Relaxed structures from a DFT study of these cases:
- isopropanol adsorbed on bare Cu(111)
- the reaction iPrOH → OiPr* + H* (by O-H scission; iPrOH = isopropanol) on bare Cu(111)
- the reaction iPrOH → C3H7O* + H* (by C-H scission; iPrOH = isopropanol) on bare Cu(111)

They can include metastable forms and reference structures, such as a clean host or a free molecule. Learned potentials proposed many of the starting structures, and made any amorphous part.

A slab (C3Cu64H8O), relaxed in r2SCAN+rVV10 with the first 32 atoms held:
76
Lattice="10.07 0 0 -5.035 8.7209 0 0 0 25" pbc="T T F"
Cu 0 1.454 6
Cu 2.518 1.454 6
Cu 5.035 1.454 6
Cu 7.552 1.454 6
Cu -1.259 3.634 6
Cu 1.259 3.634 6
Cu 3.776 3.634 6
Cu 6.294 3.634 6
Cu -2.518 5.814 6
Cu 0 5.814 6
Cu 2.518 5.814 6
Cu 5.035 5.814 6
Cu -3.776 7.994 6
Cu -1.259 7.994 6
Cu 1.259 7.994 6
Cu 3.776 7.994 6
Cu 1.259 0.727 8.056
Cu 3.776 0.727 8.056
Cu 6.294 0.727 8.056
Cu 8.811 0.727 8.056
Cu 0 2.907 8.056
Cu 2.518 2.907 8.056
Cu 5.035 2.907 8.056
Cu 7.552 2.907 8.056
Cu -1.259 5.087 8.056
Cu 1.259 5.087 8.056
Cu 3.776 5.087 8.056
Cu 6.294 5.087 8.056
Cu -2.518 7.267 8.056
Cu 0 7.267 8.056
Cu 2.518 7.267 8.056
Cu 5.035 7.267 8.056
Cu 2.511 0.006 10.1
Cu 5.026 0.004 10.094
Cu 7.544 0.018 10.121
Cu 10.063 0.005 10.095
Cu 1.254 2.188 10.092
Cu 3.766 2.188 10.092
Cu 6.297 2.179 10.124
Cu 8.792 2.179 10.124
Cu -0.005 4.367 10.094
Cu 2.51 4.365 10.098
Cu 5.025 4.365 10.096
Cu 7.544 4.366 10.098
Cu -1.266 6.546 10.101
Cu 1.252 6.544 10.094
Cu 3.768 6.543 10.093
Cu 6.286 6.546 10.1
Cu 0.015 1.459 12.116
Cu 2.508 1.462 12.141
Cu 5 1.455 12.116
Cu 1.251 3.642 12.137
Cu 3.764 3.641 12.137
Cu -1.258 3.661 12.119
Cu 6.274 3.658 12.126
Cu -2.527 5.825 12.139
Cu -0.008 5.822 12.141
Cu 2.507 5.819 12.134
Cu 5.025 5.82 12.14
Cu -3.781 7.999 12.137
Cu -1.271 8 12.143
Cu 1.234 7.986 12.121
Cu 3.779 7.983 12.116
Cu 7.543 1.457 12.23
O 7.489 1.561 14.364
H -0.582 1.536 14.605
H 6.699 1.136 14.723
H 3.656 7.921 14.746
C 8.623 1.3 15.239
C 3.625 8.562 15.632
H -1.548 3.284 16.063
H 2.741 8.296 16.221
H 4.51 8.352 16.234
C 8.574 2.253 16.413
H -0.603 2.138 17.029
H 7.7 2.052 17.039

A slab (C3Cu64H8O), relaxed in r2SCAN+rVV10 with the first 32 atoms held:
76
Lattice="10.07 0 0 -5.035 8.7209 0 0 0 25" pbc="T T F"
Cu 0 1.454 6
Cu 2.518 1.454 6
Cu 5.035 1.454 6
Cu 7.552 1.454 6
Cu -1.259 3.634 6
Cu 1.259 3.634 6
Cu 3.776 3.634 6
Cu 6.294 3.634 6
Cu -2.518 5.814 6
Cu 0 5.814 6
Cu 2.518 5.814 6
Cu 5.035 5.814 6
Cu -3.776 7.994 6
Cu -1.259 7.994 6
Cu 1.259 7.994 6
Cu 3.776 7.994 6
Cu 1.259 0.727 8.056
Cu 3.776 0.727 8.056
Cu 6.294 0.727 8.056
Cu 8.811 0.727 8.056
Cu 0 2.907 8.056
Cu 2.518 2.907 8.056
Cu 5.035 2.907 8.056
Cu 7.552 2.907 8.056
Cu -1.259 5.087 8.056
Cu 1.259 5.087 8.056
Cu 3.776 5.087 8.056
Cu 6.294 5.087 8.056
Cu -2.518 7.267 8.056
Cu 0 7.267 8.056
Cu 2.518 7.267 8.056
Cu 5.035 7.267 8.056
Cu 2.505 0.005 10.091
Cu 5.029 0.006 10.096
Cu 7.546 0.003 10.096
Cu 10.063 0.004 10.099
Cu 1.25 2.182 10.094
Cu 3.768 2.184 10.101
Cu 6.285 2.185 10.101
Cu 8.803 2.182 10.093
Cu -0.009 4.379 10.126
Cu 2.512 4.366 10.097
Cu 5.027 4.366 10.1
Cu 7.543 4.365 10.095
Cu -1.255 6.539 10.118
Cu 1.238 6.538 10.128
Cu 3.769 6.547 10.097
Cu 6.283 6.549 10.092
Cu -0.009 1.455 12.133
Cu 2.508 1.457 12.14
Cu 5.025 1.462 12.141
Cu 7.543 1.457 12.14
Cu -1.284 3.619 12.116
Cu 1.264 3.623 12.117
Cu 3.773 3.637 12.137
Cu 6.282 3.638 12.14
Cu -2.55 5.821 12.113
Cu 2.528 5.817 12.127
Cu 5.028 5.821 12.142
Cu -3.785 8 12.142
Cu -1.279 8.022 12.111
Cu 1.253 8.017 12.128
Cu 3.769 8.001 12.136
Cu -0.003 5.818 12.239
O -0.215 5.905 14.419
H -1.061 4.011 14.487
H -0.986 6.49 14.463
H 1.423 3.912 14.649
C -0.516 4.69 15.166
C 0.808 4.073 15.541
H 0.65 3.104 16.017
H -2.34 5.469 16.017
H 1.358 4.726 16.222
C -1.397 5.025 16.347
H -1.635 4.118 16.904
H -0.892 5.723 17.019

A slab (C3Cu64H8O), relaxed in r2SCAN+rVV10 with the first 32 atoms held:
76
Lattice="10.07 0 0 -5.035 8.7209 0 0 0 25" pbc="T T F"
Cu 0 1.454 6
Cu 2.518 1.454 6
Cu 5.035 1.454 6
Cu 7.552 1.454 6
Cu -1.259 3.634 6
Cu 1.259 3.634 6
Cu 3.776 3.634 6
Cu 6.294 3.634 6
Cu -2.518 5.814 6
Cu 0 5.814 6
Cu 2.518 5.814 6
Cu 5.035 5.814 6
Cu -3.776 7.994 6
Cu -1.259 7.994 6
Cu 1.259 7.994 6
Cu 3.776 7.994 6
Cu 1.259 0.727 8.056
Cu 3.776 0.727 8.056
Cu 6.294 0.727 8.056
Cu 8.811 0.727 8.056
Cu 0 2.907 8.056
Cu 2.518 2.907 8.056
Cu 5.035 2.907 8.056
Cu 7.552 2.907 8.056
Cu -1.259 5.087 8.056
Cu 1.259 5.087 8.056
Cu 3.776 5.087 8.056
Cu 6.294 5.087 8.056
Cu -2.518 7.267 8.056
Cu 0 7.267 8.056
Cu 2.518 7.267 8.056
Cu 5.035 7.267 8.056
Cu 7.546 0.007 10.09
Cu 10.061 0.007 10.094
Cu 1.249 2.185 10.097
Cu 3.769 2.185 10.099
Cu 6.287 2.183 10.096
Cu 8.802 2.185 10.098
Cu -0.009 4.362 10.093
Cu 2.509 4.365 10.101
Cu 5.027 4.364 10.1
Cu 7.545 4.361 10.094
Cu 1.252 6.544 10.091
Cu 3.768 6.545 10.1
Cu 6.285 6.545 10.097
Cu -1.266 6.558 10.123
Cu -2.513 8.719 10.127
Cu -0.02 8.719 10.123
Cu -0.015 1.463 12.134
Cu 2.5 1.478 12.126
Cu 5.033 1.473 12.127
Cu 7.543 1.458 12.136
Cu -1.269 3.639 12.137
Cu 1.248 3.639 12.141
Cu 3.766 3.643 12.14
Cu 6.283 3.636 12.141
Cu -2.541 5.799 12.117
Cu 0.008 5.802 12.117
Cu 2.511 5.819 12.143
Cu 5.02 5.818 12.138
Cu -3.809 7.999 12.118
Cu 1.274 7.995 12.112
Cu 3.765 8.001 12.138
Cu -1.275 8.003 12.242
O -1.092 7.878 14.419
H -0.208 7.485 14.46
H -2.289 6.188 14.567
H -3.665 8.258 14.566
C -2 7.045 15.198
C -3.214 7.889 15.494
H -3.966 7.297 16.018
H 2.093 0.031 16.105
H -0.413 5.948 16.17
C -1.29 6.544 16.435
H -1.958 5.91 17.019
H -0.971 7.381 17.06

A slab (C3Cu64H8O), relaxed in r2SCAN+rVV10 with the first 32 atoms held:
76
Lattice="10.07 0 0 -5.035 8.7209 0 0 0 25" pbc="T T F"
Cu 0 1.454 6
Cu 2.518 1.454 6
Cu 5.035 1.454 6
Cu 7.552 1.454 6
Cu -1.259 3.634 6
Cu 1.259 3.634 6
Cu 3.776 3.634 6
Cu 6.294 3.634 6
Cu -2.518 5.814 6
Cu 0 5.814 6
Cu 2.518 5.814 6
Cu 5.035 5.814 6
Cu -3.776 7.994 6
Cu -1.259 7.994 6
Cu 1.259 7.994 6
Cu 3.776 7.994 6
Cu 1.259 0.727 8.056
Cu 3.776 0.727 8.056
Cu 6.294 0.727 8.056
Cu 8.811 0.727 8.056
Cu 0 2.907 8.056
Cu 2.518 2.907 8.056
Cu 5.035 2.907 8.056
Cu 7.552 2.907 8.056
Cu -1.259 5.087 8.056
Cu 1.259 5.087 8.056
Cu 3.776 5.087 8.056
Cu 6.294 5.087 8.056
Cu -2.518 7.267 8.056
Cu 0 7.267 8.056
Cu 2.518 7.267 8.056
Cu 5.035 7.267 8.056
Cu 2.507 0.007 10.092
Cu 10.063 0.005 10.098
Cu -1.262 2.185 10.094
Cu 1.252 2.185 10.099
Cu 3.765 2.186 10.093
Cu 6.287 2.186 10.096
Cu -0.006 4.36 10.09
Cu 2.508 4.365 10.096
Cu 5.027 4.365 10.1
Cu 7.546 4.366 10.101
Cu -1.268 6.543 10.09
Cu 3.769 6.545 10.101
Cu 6.287 6.545 10.102
Cu 1.252 6.558 10.122
Cu 0.004 8.72 10.121
Cu 2.498 8.717 10.127
Cu -0.005 1.46 12.136
Cu 2.507 1.458 12.138
Cu 5.015 1.483 12.113
Cu 7.554 1.478 12.118
Cu -1.267 3.639 12.141
Cu 1.249 3.637 12.137
Cu 3.764 3.642 12.139
Cu 6.286 3.646 12.137
Cu -2.527 5.819 12.146
Cu -0.025 5.799 12.109
Cu 2.517 5.805 12.129
Cu 5.029 5.818 12.141
Cu -3.785 8 12.144
Cu -1.293 7.992 12.11
Cu 3.786 7.998 12.131
Cu 1.256 8.001 12.237
H 5.189 1.089 14.407
H 0.264 7.303 14.442
O 1.01 7.92 14.411
H 7.641 1.203 14.787
C 5.673 0.409 15.132
C 6.954 1.035 15.623
H -1.262 8.358 15.796
H 6.747 2.001 16.086
C 4.683 0.071 16.221
H 7.447 0.384 16.348
H 4.397 0.975 16.759
H 0.082 8.086 16.932

A slab (C3Cu64H8O), relaxed in r2SCAN+rVV10 with the first 32 atoms held:
76
Lattice="10.07 0 0 -5.035 8.7209 0 0 0 25" pbc="T T F"
Cu 0 1.454 6
Cu 2.518 1.454 6
Cu 5.035 1.454 6
Cu 7.552 1.454 6
Cu -1.259 3.634 6
Cu 1.259 3.634 6
Cu 3.776 3.634 6
Cu 6.294 3.634 6
Cu -2.518 5.814 6
Cu 0 5.814 6
Cu 2.518 5.814 6
Cu 5.035 5.814 6
Cu -3.776 7.994 6
Cu -1.259 7.994 6
Cu 1.259 7.994 6
Cu 3.776 7.994 6
Cu 1.259 0.727 8.056
Cu 3.776 0.727 8.056
Cu 6.294 0.727 8.056
Cu 8.811 0.727 8.056
Cu 0 2.907 8.056
Cu 2.518 2.907 8.056
Cu 5.035 2.907 8.056
Cu 7.552 2.907 8.056
Cu -1.259 5.087 8.056
Cu 1.259 5.087 8.056
Cu 3.776 5.087 8.056
Cu 6.294 5.087 8.056
Cu -2.518 7.267 8.056
Cu 0 7.267 8.056
Cu 2.518 7.267 8.056
Cu 5.035 7.267 8.056
Cu 2.508 0.005 10.096
Cu 5.027 0.005 10.099
Cu 7.546 0.004 10.096
Cu 10.062 0.005 10.098
Cu 1.25 2.182 10.093
Cu 3.768 2.185 10.101
Cu 6.286 2.184 10.1
Cu 8.804 2.182 10.093
Cu -0.008 4.378 10.122
Cu 2.511 4.364 10.091
Cu 5.026 4.366 10.1
Cu 7.543 4.365 10.096
Cu -1.254 6.539 10.127
Cu 1.239 6.539 10.123
Cu 3.771 6.549 10.09
Cu 6.284 6.548 10.094
Cu -0.009 1.459 12.135
Cu 2.506 1.46 12.143
Cu 5.025 1.464 12.139
Cu 7.543 1.457 12.139
Cu -1.282 3.62 12.115
Cu 1.267 3.623 12.114
Cu 3.768 3.639 12.144
Cu 6.279 3.637 12.137
Cu -2.55 5.819 12.118
Cu 2.533 5.816 12.11
Cu 5.024 5.821 12.14
Cu -3.789 8.003 12.135
Cu -1.277 8.019 12.127
Cu 1.257 8.015 12.127
Cu 3.768 8 12.136
Cu -0.016 5.824 12.239
O 0.178 5.723 14.411
H -0.99 4.012 14.545
H 1.08 5.37 14.455
H -2.389 6.065 14.647
C -0.693 4.855 15.193
C -1.909 5.671 15.55
H 0.937 3.748 16.076
H -2.64 5.051 16.072
H -1.632 6.515 16.185
C 0.064 4.327 16.39
H -0.576 3.668 16.978
H 0.395 5.15 17.027

A slab (C3Cu64H8O), relaxed in r2SCAN+rVV10 with the first 32 atoms held:
76
Lattice="10.07 0 0 -5.035 8.7209 0 0 0 25" pbc="T T F"
Cu 0 1.454 6
Cu 2.518 1.454 6
Cu 5.035 1.454 6
Cu 7.552 1.454 6
Cu -1.259 3.634 6
Cu 1.259 3.634 6
Cu 3.776 3.634 6
Cu 6.294 3.634 6
Cu -2.518 5.814 6
Cu 0 5.814 6
Cu 2.518 5.814 6
Cu 5.035 5.814 6
Cu -3.776 7.994 6
Cu -1.259 7.994 6
Cu 1.259 7.994 6
Cu 3.776 7.994 6
Cu 1.259 0.727 8.056
Cu 3.776 0.727 8.056
Cu 6.294 0.727 8.056
Cu 8.811 0.727 8.056
Cu 0 2.907 8.056
Cu 2.518 2.907 8.056
Cu 5.035 2.907 8.056
Cu 7.552 2.907 8.056
Cu -1.259 5.087 8.056
Cu 1.259 5.087 8.056
Cu 3.776 5.087 8.056
Cu 6.294 5.087 8.056
Cu -2.518 7.267 8.056
Cu 0 7.267 8.056
Cu 2.518 7.267 8.056
Cu 5.035 7.267 8.056
Cu 2.507 0.004 10.094
Cu 5.028 0.004 10.095
Cu 7.547 0.004 10.096
Cu 10.061 0.004 10.098
Cu 1.249 2.181 10.092
Cu 3.768 2.183 10.101
Cu 6.287 2.184 10.1
Cu 8.805 2.18 10.092
Cu -0.008 4.377 10.119
Cu 2.511 4.364 10.096
Cu 5.027 4.364 10.102
Cu 7.543 4.363 10.095
Cu -1.256 6.537 10.125
Cu 1.239 6.537 10.127
Cu 3.767 6.545 10.097
Cu 6.282 6.546 10.093
Cu -0.009 1.458 12.14
Cu 2.505 1.458 12.14
Cu 5.026 1.462 12.138
Cu 7.545 1.458 12.14
Cu -1.277 3.619 12.114
Cu 1.261 3.62 12.114
Cu 3.769 3.636 12.141
Cu 6.283 3.636 12.143
Cu -2.554 5.815 12.117
Cu 2.526 5.813 12.129
Cu 5.023 5.819 12.141
Cu -3.791 8.001 12.133
Cu -1.277 8.02 12.114
Cu 1.259 8.017 12.124
Cu 3.768 8 12.137
Cu -0.01 5.827 12.239
O -0.032 5.649 14.42
H 0.097 4.692 14.488
H -2.099 5.818 14.536
H -1.042 8.057 14.555
C -1.223 6.004 15.182
C -1.123 7.478 15.483
H -2.019 7.818 16.005
H -1.382 4.077 16.143
H -0.244 7.689 16.094
C -1.31 5.134 16.415
H -0.433 5.277 17.049
H -2.202 5.388 16.99

A slab (C3Cu64H8O), relaxed in r2SCAN+rVV10 with the first 32 atoms held:
76
Lattice="10.07 0 0 -5.035 8.7209 0 0 0 25" pbc="T T F"
Cu 0 1.454 6
Cu 2.518 1.454 6
Cu 5.035 1.454 6
Cu 7.552 1.454 6
Cu -1.259 3.634 6
Cu 1.259 3.634 6
Cu 3.776 3.634 6
Cu 6.294 3.634 6
Cu -2.518 5.814 6
Cu 0 5.814 6
Cu 2.518 5.814 6
Cu 5.035 5.814 6
Cu -3.776 7.994 6
Cu -1.259 7.994 6
Cu 1.259 7.994 6
Cu 3.776 7.994 6
Cu 1.259 0.727 8.056
Cu 3.776 0.727 8.056
Cu 6.294 0.727 8.056
Cu 8.811 0.727 8.056
Cu 0 2.907 8.056
Cu 2.518 2.907 8.056
Cu 5.035 2.907 8.056
Cu 7.552 2.907 8.056
Cu -1.259 5.087 8.056
Cu 1.259 5.087 8.056
Cu 3.776 5.087 8.056
Cu 6.294 5.087 8.056
Cu -2.518 7.267 8.056
Cu 0 7.267 8.056
Cu 2.518 7.267 8.056
Cu 5.035 7.267 8.056
Cu 2.521 0.015 10.131
Cu 5.027 0.002 10.117
Cu 10.066 0.003 10.087
Cu 1.253 2.182 10.08
Cu 3.782 2.177 10.105
Cu 6.279 2.181 10.111
Cu 8.807 2.185 10.087
Cu -2.52 4.366 10.083
Cu 0.014 4.353 10.107
Cu 2.51 4.364 10.082
Cu 5.013 4.358 10.117
Cu 3.776 6.542 10.096
Cu 6.288 6.542 10.092
Cu -1.267 6.556 10.108
Cu 1.251 6.557 10.111
Cu 2.501 8.717 10.114
Cu -0.022 1.447 12.12
Cu 7.583 1.479 12.113
Cu -1.264 3.639 12.126
Cu 6.296 3.658 12.123
Cu -2.538 5.805 12.126
Cu -0.007 5.777 12.109
Cu 2.524 5.824 12.116
Cu 5.028 5.817 12.136
Cu -3.803 7.993 12.127
Cu 3.787 7.992 12.132
Cu 2.473 1.476 12.159
Cu 5.051 1.518 12.169
Cu 1.253 3.636 12.185
Cu 3.762 3.653 12.177
Cu -1.327 7.96 12.185
Cu 1.31 7.968 12.191
H 2.521 2.902 13.122
O 5.018 0.012 13.486
C 5.035 0.013 14.925
H 6.151 1.857 15.003
H -0.796 6.732 15.021
H 7.148 0.39 15.062
H 0.974 6.823 15.08
H 4.096 0.484 15.245
C 6.21 0.841 15.402
C 0.049 7.302 15.416
H 6.227 0.897 16.493
H 0.014 7.264 16.506

A slab (C3Cu64H8O), relaxed in r2SCAN+rVV10 with the first 32 atoms held:
76
Lattice="10.07 0 0 -5.035 8.7209 0 0 0 25" pbc="T T F"
Cu 0 1.454 6
Cu 2.518 1.454 6
Cu 5.035 1.454 6
Cu 7.552 1.454 6
Cu -1.259 3.634 6
Cu 1.259 3.634 6
Cu 3.776 3.634 6
Cu 6.294 3.634 6
Cu -2.518 5.814 6
Cu 0 5.814 6
Cu 2.518 5.814 6
Cu 5.035 5.814 6
Cu -3.776 7.994 6
Cu -1.259 7.994 6
Cu 1.259 7.994 6
Cu 3.776 7.994 6
Cu 1.259 0.727 8.056
Cu 3.776 0.727 8.056
Cu 6.294 0.727 8.056
Cu 8.811 0.727 8.056
Cu 0 2.907 8.056
Cu 2.518 2.907 8.056
Cu 5.035 2.907 8.056
Cu 7.552 2.907 8.056
Cu -1.259 5.087 8.056
Cu 1.259 5.087 8.056
Cu 3.776 5.087 8.056
Cu 6.294 5.087 8.056
Cu -2.518 7.267 8.056
Cu 0 7.267 8.056
Cu 2.518 7.267 8.056
Cu 5.035 7.267 8.056
Cu 5.018 0.007 10.136
Cu 7.542 0.003 10.089
Cu 10.064 0.005 10.091
Cu 1.248 2.185 10.085
Cu 3.784 2.172 10.111
Cu 8.799 2.186 10.089
Cu -2.522 4.367 10.089
Cu -0.011 4.369 10.092
Cu 2.508 4.364 10.085
Cu 5.029 4.364 10.088
Cu -3.777 6.545 10.093
Cu 1.247 6.547 10.084
Cu 3.79 6.533 10.115
Cu -1.282 6.558 10.142
Cu -2.504 8.713 10.113
Cu 6.27 2.192 10.151
Cu -0.014 1.461 12.129
Cu 2.471 1.479 12.085
Cu 7.565 1.456 12.122
Cu -1.251 3.628 12.121
Cu 1.248 3.64 12.134
Cu 3.746 3.648 12.103
Cu -0.001 5.797 12.111
Cu 2.517 5.809 12.119
Cu -3.799 8.015 12.105
Cu 1.289 7.977 12.099
Cu 3.776 7.997 12.128
Cu 5.038 1.477 12.225
Cu 6.294 3.655 12.181
Cu -2.53 5.811 12.186
Cu 5.027 5.819 12.186
Cu -1.262 7.988 12.297
H 6.278 5.102 13.134
O 4.634 1.083 14.296
C -0.952 8.432 14.255
H 1.087 7.683 14.438
H 3.915 1.697 14.504
H 2.041 0.366 14.655
H -0.173 6.514 14.851
C 0.105 7.568 14.911
H -2.67 7.401 15.041
C -2.238 8.403 15.055
H 0.215 7.851 15.969
H -2.034 8.676 16.103
